Relaxed surfaces of AgTa2O6 (Pbcn)

Miller indices refer to the conventional cell with roughly a = 14.7 Å, b = 5.8 Å, c = 5.2 Å. A slab's termination, or an adsorbate's site, needn't be the most stable one. Unless it was free, the lattice is the bulk crystal's, which may come from another functional.

A (100) slab with H added as an adsorbate (8 Ag, 1 H, 48 O and 16 Ta atoms, net moment 1 μB), relaxed in r2SCAN with the first 22 atoms held:
73
Lattice="5.2084 0 0 0 11.5025 0 0 0 29.756" pbc="T T F"
Ag 1.741 4.109 7.024
Ag 4.343 7.405 7.02
O 0.967 2.26 7.416
O 3.57 9.255 7.414
O 3.635 3.386 7.547
O 0.197 5.486 7.524
O 2.8 6.029 7.523
O 1.029 8.131 7.548
O 3.19 0.515 7.778
O 0.585 11.002 7.777
Ta 4.139 10.534 8.549
Ta 1.535 0.98 8.551
Ta 4.047 4.66 8.74
Ta 1.442 6.856 8.739
O 2.345 4.958 9.745
O 4.947 6.558 9.744
O 5.067 0.803 9.843
O 2.462 10.714 9.842
O 2.427 2.125 10.046
O 5.053 3.652 9.999
O 2.448 7.865 9.999
O 5.03 9.393 10.045
Ta 4.086 1.797 11.142
Ta 1.481 9.721 11.144
Ta 1.521 3.829 11.229
Ta 4.125 7.688 11.227
O 0.504 2.383 12.134
O 3.175 3.411 12.114
O 0.571 8.103 12.114
O 3.108 9.134 12.133
O 3.539 6.334 12.245
O 3.457 0.575 12.287
O 0.938 5.18 12.253
O 0.859 10.943 12.295
Ag 3.932 4.762 13.615
Ag 1.33 6.753 13.626
Ag 3.865 10.522 13.644
Ag 1.264 1.007 13.655
O 4.256 0.591 15.014
O 1.728 5.187 14.989
O 4.342 6.339 14.955
O 1.647 10.948 15.039
O 4.688 3.386 15.133
O 2.084 8.159 15.136
O 4.631 9.183 15.143
O 2.026 2.355 15.162
Ta 3.684 1.937 16.049
Ta 1.107 3.954 16.134
Ta 3.717 7.567 16.094
Ta 1.062 9.598 16.061
O 2.772 3.635 17.237
O 0.16 7.891 17.199
O 0.153 2.114 17.254
O 2.774 9.45 17.284
O 0.12 4.956 17.432
O 2.732 6.572 17.392
O 2.858 0.777 17.527
O 0.211 10.709 17.528
Ta 3.709 10.539 18.521
Ta 1.113 1.106 18.586
Ta 3.654 4.807 18.713
Ta 1.065 6.742 18.67
O 4.561 6.367 19.448
O 1.986 5.239 19.458
O 4.882 0.355 19.654
O 1.504 2.42 19.742
O 2.304 11.267 19.717
O 1.681 7.981 19.777
H 3.843 8.254 19.798
O 4.122 9.19 19.796
O 4.217 3.579 19.901
Ag 3.396 1.742 20.325
Ag 1 9.772 20.798

A (100) slab with H added as an adsorbate (8 Ag, 1 H, 48 O and 16 Ta atoms, net moment 1 μB), relaxed in r2SCAN with the first 22 atoms held:
73
Lattice="5.2084 0 0 0 11.5025 0 0 0 29.756" pbc="T T F"
Ag 1.741 4.109 7.024
Ag 4.343 7.405 7.02
O 0.967 2.26 7.416
O 3.57 9.255 7.414
O 3.635 3.386 7.547
O 0.197 5.486 7.524
O 2.8 6.029 7.523
O 1.029 8.131 7.548
O 3.19 0.515 7.778
O 0.585 11.002 7.777
Ta 4.139 10.534 8.549
Ta 1.535 0.98 8.551
Ta 4.047 4.66 8.74
Ta 1.442 6.856 8.739
O 2.345 4.958 9.745
O 4.947 6.558 9.744
O 5.067 0.803 9.843
O 2.462 10.714 9.842
O 2.427 2.125 10.046
O 5.053 3.652 9.999
O 2.448 7.865 9.999
O 5.03 9.393 10.045
Ta 4.087 1.796 11.145
Ta 1.479 9.722 11.142
Ta 1.522 3.828 11.227
Ta 4.122 7.686 11.228
O 0.506 2.384 12.134
O 3.177 3.416 12.113
O 0.566 8.109 12.114
O 3.105 9.134 12.134
O 0.933 5.185 12.239
O 3.466 0.573 12.294
O 3.544 6.341 12.263
O 0.853 10.947 12.285
Ag 1.281 1.001 13.639
Ag 3.937 4.762 13.629
Ag 1.31 6.753 13.616
Ag 3.87 10.503 13.65
O 1.725 5.174 14.946
O 4.284 0.551 15.031
O 4.293 6.32 15.026
O 1.673 10.922 14.995
O 2.073 2.336 15.133
O 4.703 3.363 15.115
O 2.035 8.102 15.167
O 4.616 9.134 15.16
Ta 3.716 1.887 16.081
Ta 1.135 3.906 16.062
Ta 3.66 7.58 16.124
Ta 1.048 9.635 16.069
O 0.196 2.112 17.249
O 2.798 3.648 17.183
O 0.139 7.875 17.257
O 2.723 9.413 17.251
O 0.183 4.94 17.403
O 2.846 0.847 17.538
O 2.739 6.551 17.507
O 0.189 10.704 17.484
Ta 1.164 1.159 18.649
Ta 3.77 4.756 18.592
Ta 3.702 10.465 18.553
Ta 1.025 6.802 18.663
O 1.975 5.143 19.502
O 4.63 6.254 19.472
O 4.909 0.321 19.696
O 4.284 3.532 19.74
O 4.094 9.158 19.728
O 2.279 11.21 19.658
O 1.597 2.448 19.775
H 1.531 4.322 19.804
O 1.588 8 19.861
Ag 0.771 9.863 20.275
Ag 3.558 1.765 20.825

A (100) slab with H added as an adsorbate (8 Ag, 1 H, 48 O and 16 Ta atoms, net moment 1 μB), relaxed in r2SCAN with the first 22 atoms held:
73
Lattice="5.2084 0 0 0 11.5025 0 0 0 29.756" pbc="T T F"
Ag 1.741 4.109 7.024
Ag 4.343 7.405 7.02
O 0.967 2.26 7.416
O 3.57 9.255 7.414
O 3.635 3.386 7.547
O 0.197 5.486 7.524
O 2.8 6.029 7.523
O 1.029 8.131 7.548
O 3.19 0.515 7.778
O 0.585 11.002 7.777
Ta 4.139 10.534 8.549
Ta 1.535 0.98 8.551
Ta 4.047 4.66 8.74
Ta 1.442 6.856 8.739
O 2.345 4.958 9.745
O 4.947 6.558 9.744
O 5.067 0.803 9.843
O 2.462 10.714 9.842
O 2.427 2.125 10.046
O 5.053 3.652 9.999
O 2.448 7.865 9.999
O 5.03 9.393 10.045
Ta 4.085 1.794 11.145
Ta 1.482 9.721 11.143
Ta 1.521 3.828 11.228
Ta 4.124 7.689 11.226
O 0.504 2.381 12.134
O 3.174 3.411 12.114
O 0.569 8.105 12.112
O 3.107 9.134 12.134
O 0.937 5.181 12.249
O 3.539 6.337 12.247
O 3.46 0.568 12.289
O 0.856 10.942 12.293
Ag 1.272 1.003 13.645
Ag 3.931 4.77 13.617
Ag 1.325 6.757 13.617
Ag 3.879 10.51 13.651
O 4.281 0.589 15.005
O 1.721 5.19 14.976
O 4.328 6.338 14.978
O 1.673 10.941 15.024
O 2.038 2.37 15.137
O 4.676 3.406 15.14
O 2.079 8.135 15.136
O 4.646 9.166 15.162
Ta 3.679 1.903 16.062
Ta 1.106 3.935 16.087
Ta 3.703 7.578 16.106
Ta 1.088 9.613 16.072
O 0.149 2.124 17.235
O 2.78 3.653 17.218
O 0.173 7.852 17.228
O 2.77 9.41 17.264
O 2.738 6.547 17.42
O 2.819 0.821 17.492
O 0.182 4.987 17.454
O 0.236 10.686 17.53
Ta 1.107 1.081 18.555
Ta 1.009 6.639 18.626
Ta 3.746 10.426 18.596
Ta 3.644 4.76 18.683
O 1.991 5.21 19.461
O 4.602 6.29 19.484
O 4.871 0.352 19.638
O 1.489 2.386 19.731
O 2.276 11.212 19.683
O 1.793 7.909 19.818
O 4.117 9.129 19.763
O 4.192 3.518 19.851
H 2.763 8.09 19.885
Ag 3.367 1.68 20.292
Ag 0.863 9.771 20.748

A (100) slab (8 Ag, 48 O and 16 Ta atoms), relaxed in r2SCAN with the first 22 atoms held:
72
Lattice="5.2084 0 0 0 11.5025 0 0 0 29.756" pbc="T T F"
Ag 1.741 4.109 7.024
Ag 4.343 7.405 7.02
O 0.967 2.26 7.416
O 3.57 9.255 7.414
O 3.635 3.386 7.547
O 0.197 5.486 7.524
O 2.8 6.029 7.523
O 1.029 8.131 7.548
O 3.19 0.515 7.778
O 0.585 11.002 7.777
Ta 4.139 10.534 8.549
Ta 1.535 0.98 8.551
Ta 4.047 4.66 8.74
Ta 1.442 6.856 8.739
O 2.345 4.958 9.745
O 4.947 6.558 9.744
O 5.067 0.803 9.843
O 2.462 10.714 9.842
O 2.427 2.125 10.046
O 5.053 3.652 9.999
O 2.448 7.865 9.999
O 5.03 9.393 10.045
Ta 4.086 1.795 11.144
Ta 1.481 9.721 11.144
Ta 1.521 3.828 11.228
Ta 4.124 7.689 11.227
O 0.504 2.382 12.134
O 3.175 3.412 12.115
O 0.57 8.105 12.113
O 3.107 9.135 12.133
O 0.936 5.18 12.249
O 3.54 6.337 12.248
O 3.459 0.573 12.291
O 0.854 10.942 12.292
Ag 1.266 1.003 13.649
Ag 3.937 4.764 13.616
Ag 1.333 6.755 13.616
Ag 3.872 10.515 13.649
O 4.267 0.587 15.017
O 1.746 5.194 14.974
O 4.35 6.327 14.972
O 1.663 10.933 15.018
O 4.701 3.385 15.131
O 2.098 8.135 15.132
O 2.029 2.356 15.151
O 4.635 9.165 15.153
Ta 3.682 1.94 16.038
Ta 1.081 9.581 16.04
Ta 1.118 3.972 16.12
Ta 3.724 7.548 16.122
O 2.778 3.643 17.219
O 0.175 7.876 17.22
O 0.15 2.115 17.267
O 2.758 9.405 17.267
O 0.137 4.964 17.422
O 2.743 6.554 17.423
O 2.858 0.809 17.52
O 0.258 10.71 17.524
Ta 1.156 1.107 18.525
Ta 3.762 10.413 18.528
Ta 3.669 4.786 18.714
Ta 1.066 6.734 18.715
O 2.014 5.25 19.487
O 4.619 6.266 19.489
O 5.007 0.283 19.742
O 1.572 2.382 19.718
O 4.174 9.139 19.719
O 2.403 11.241 19.742
O 4.238 3.504 19.848
O 1.633 8.012 19.85
Ag 3.463 1.657 20.237
Ag 0.862 9.864 20.25
